Relaxed surfaces of MnCoGe2 (P21)

Miller indices refer to the conventional cell with roughly a = 4.7 Å, b = 4.7 Å, c = 4.7 Å, beta = 90.0°. A slab's termination, or an adsorbate's site, needn't be the most stable one. Unless it was free, the lattice is the bulk crystal's, which may come from another functional.

A (101) slab (16 Co, 32 Ge and 16 Mn atoms), relaxed in r2SCAN:
64
Lattice="4.6625 0 0 0 13.2422 0 0 0 27.2705" pbc="T T F"
Ge 1.739 0.126 7.187
Ge 1.739 6.747 7.187
Ge 0.489 4.557 7.314
Ge 0.489 11.178 7.314
Co 4.063 0.005 7.977
Co 4.063 6.626 7.977
Mn 2.851 4.351 8.293
Mn 2.851 10.972 8.293
Mn 0.807 2.354 8.435
Mn 0.807 8.976 8.435
Ge 3.168 1.952 9.2
Ge 3.168 8.574 9.2
Co 1.753 0.071 9.617
Co 1.753 6.692 9.617
Ge 3.975 5.78 10.088
Ge 3.975 12.401 10.088
Ge 1.576 4.173 10.433
Ge 1.576 10.795 10.433
Ge 0.711 1.569 11.124
Co 3.992 3.422 11.079
Ge 0.711 8.19 11.124
Co 3.992 10.043 11.079
Mn 2.976 0.896 11.821
Mn 2.976 7.517 11.821
Mn 0.652 5.904 12.076
Mn 0.652 12.525 12.076
Co 1.643 3.384 12.747
Co 1.643 10.005 12.747
Ge 3.062 5.247 12.778
Ge 3.062 11.869 12.778
Ge 3.888 2.624 13.376
Ge 3.888 9.245 13.376
Ge 1.557 0.887 13.895
Ge 1.557 7.508 13.895
Co 3.974 0.127 14.524
Ge 0.73 4.885 14.493
Co 3.974 6.748 14.524
Ge 0.73 11.506 14.493
Mn 2.983 4.228 15.195
Mn 2.983 10.849 15.195
Mn 0.644 2.615 15.449
Mn 0.644 9.236 15.449
Ge 3.042 1.941 16.146
Ge 3.042 8.563 16.146
Co 1.66 0.089 16.192
Co 1.66 6.71 16.192
Ge 3.907 5.959 16.837
Ge 3.907 12.58 16.837
Ge 1.644 4.352 17.183
Ge 1.644 10.973 17.183
Co 4.084 3.44 17.654
Co 4.084 10.061 17.654
Ge 0.836 1.558 18.07
Ge 0.836 8.18 18.07
Mn 3.139 1.156 18.835
Mn 3.139 7.778 18.835
Mn 0.52 5.781 18.977
Mn 0.52 12.402 18.977
Co 1.732 3.506 19.294
Co 1.732 10.127 19.294
Ge 2.82 5.575 19.956
Ge 2.82 12.196 19.956
Ge 4.07 3.385 20.083
Ge 4.07 10.006 20.083

A (100) slab (12 Co, 24 Ge and 12 Mn atoms), relaxed in r2SCAN:
48
Lattice="4.6625 0 0 0 9.5077 0 0 0 27.1809" pbc="T T F"
Ge 0.692 0.662 7.007
Ge 0.692 5.416 7.007
Co 1.631 3.126 7.535
Co 1.631 7.88 7.535
Ge 3.945 2.98 7.699
Ge 3.945 7.734 7.699
Mn 2.957 0.614 8.113
Mn 2.957 5.368 8.113
Mn 0.677 4.345 9.446
Mn 0.677 9.099 9.446
Ge 1.576 2.01 9.68
Ge 1.576 6.764 9.68
Ge 3.084 4.354 10.416
Ge 3.084 9.108 10.416
Co 4.017 1.898 10.689
Co 4.017 6.651 10.689
Co 1.708 3.083 11.843
Co 1.708 7.837 11.843
Ge 0.76 0.565 11.958
Ge 0.76 5.318 11.958
Ge 3.934 2.974 12.825
Ge 3.934 7.728 12.825
Mn 2.992 0.661 12.933
Mn 2.992 5.414 12.933
Mn 0.661 4.442 14.248
Mn 0.661 9.196 14.248
Ge 1.602 2.128 14.356
Ge 1.602 6.882 14.356
Ge 3.091 4.538 15.223
Ge 3.091 9.292 15.223
Co 4.039 2.02 15.338
Co 4.039 6.774 15.338
Co 1.686 3.205 16.492
Co 1.686 7.959 16.492
Ge 0.753 0.748 16.765
Ge 0.753 5.502 16.765
Ge 3.907 3.093 17.5
Ge 3.907 7.847 17.5
Mn 3.008 0.758 17.735
Mn 3.008 5.512 17.735
Mn 0.626 4.488 19.067
Mn 0.626 9.242 19.067
Ge 1.614 2.123 19.482
Ge 1.614 6.877 19.482
Co 3.962 1.977 19.646
Co 3.962 6.73 19.646
Ge 3.024 4.441 20.174
Ge 3.024 9.194 20.174

A (001) slab (8 Co, 16 Ge and 8 Mn atoms, net moment 0.6 μB), relaxed in r2SCAN with the first 16 atoms held:
32
Lattice="4.6625 0 0 0 4.6977 0 0 0 31.9996" pbc="T T F"
Ge 0.753 2.904 11.948
Mn 2.972 3.907 11.893
Mn 0.641 0.438 12.92
Ge 3.084 1.441 12.866
Co 1.683 2.734 14.213
Ge 3.917 3.707 14.347
Ge 1.586 0.55 15.219
Co 4.014 1.523 15.353
Mn 2.972 3.818 16.646
Ge 0.753 2.816 16.701
Ge 3.084 1.353 17.619
Mn 0.641 0.35 17.673
Co 1.683 2.646 18.966
Ge 3.917 3.619 19.1
Ge 1.586 0.461 19.972
Co 4.014 1.435 20.107
Ge 0.592 3.196 6.961
Mn 2.891 4.032 7.222
Ge 2.563 1.663 7.439
Mn 0.348 0.765 8.201
Co 1.625 2.836 9.397
Ge 3.909 3.674 9.549
Ge 1.658 0.642 10.374
Co 4.051 1.58 10.683
Mn 2.993 3.714 21.429
Ge 0.703 2.758 21.454
Ge 3.13 1.254 22.368
Mn 0.732 0.28 22.5
Co 1.83 2.764 23.594
Ge 4.089 3.585 24.273
Co 4.262 1.262 24.513
Ge 1.885 0.533 24.808

A (10-1) slab (16 Co, 32 Ge and 16 Mn atoms), relaxed in r2SCAN:
64
Lattice="4.6625 0 0 0 13.4902 0 0 0 27.1415" pbc="T T F"
Ge 0.398 3.655 6.812
Ge 0.398 10.4 6.812
Mn 2.776 3.167 7.663
Ge 1.817 5.492 7.74
Mn 2.776 9.913 7.663
Ge 1.817 12.237 7.74
Ge 4 1.163 8.54
Ge 4 7.908 8.54
Co 4.13 5.583 8.614
Co 4.13 12.328 8.614
Co 1.711 0.708 8.949
Co 1.711 7.453 8.949
Mn 0.641 3.256 9.334
Mn 0.641 10.002 9.334
Ge 3.056 3.93 10.043
Ge 3.056 10.675 10.043
Ge 0.792 5.698 10.474
Ge 0.792 12.443 10.474
Mn 3.085 6.61 10.97
Mn 3.085 13.355 10.97
Ge 1.527 1.819 11.127
Ge 1.527 8.564 11.127
Co 4.021 2.489 11.987
Co 1.726 4.084 11.972
Co 4.021 9.234 11.987
Co 1.726 10.829 11.972
Ge 3.929 4.73 12.741
Mn 0.628 6.73 12.686
Ge 3.929 11.475 12.741
Mn 0.628 13.475 12.686
Ge 3.065 0.744 13.308
Ge 3.065 7.489 13.308
Ge 0.734 2.432 13.834
Ge 0.734 9.177 13.834
Ge 1.598 5.191 14.4
Ge 1.598 11.936 14.4
Mn 2.96 3.191 14.455
Mn 2.96 9.936 14.455
Co 1.69 0.687 15.155
Co 4.058 5.837 15.169
Co 1.69 7.432 15.155
Co 4.058 12.582 15.169
Ge 3.858 1.357 16.015
Ge 3.858 8.102 16.015
Mn 0.753 3.311 16.172
Mn 0.753 10.057 16.172
Ge 3.123 4.223 16.668
Ge 3.123 10.968 16.668
Ge 0.725 5.991 17.098
Ge 0.725 12.736 17.098
Mn 2.972 6.665 17.808
Mn 2.972 13.41 17.808
Co 4.042 2.468 18.193
Co 4.042 9.213 18.193
Co 1.798 4.338 18.528
Co 1.798 11.083 18.528
Ge 1.669 2.013 18.601
Ge 1.669 8.758 18.601
Ge 4.148 4.429 19.401
Ge 4.148 11.174 19.401
Mn 0.445 0.008 19.479
Mn 0.445 6.754 19.479
Ge 2.729 6.266 20.33
Ge 2.729 13.012 20.33
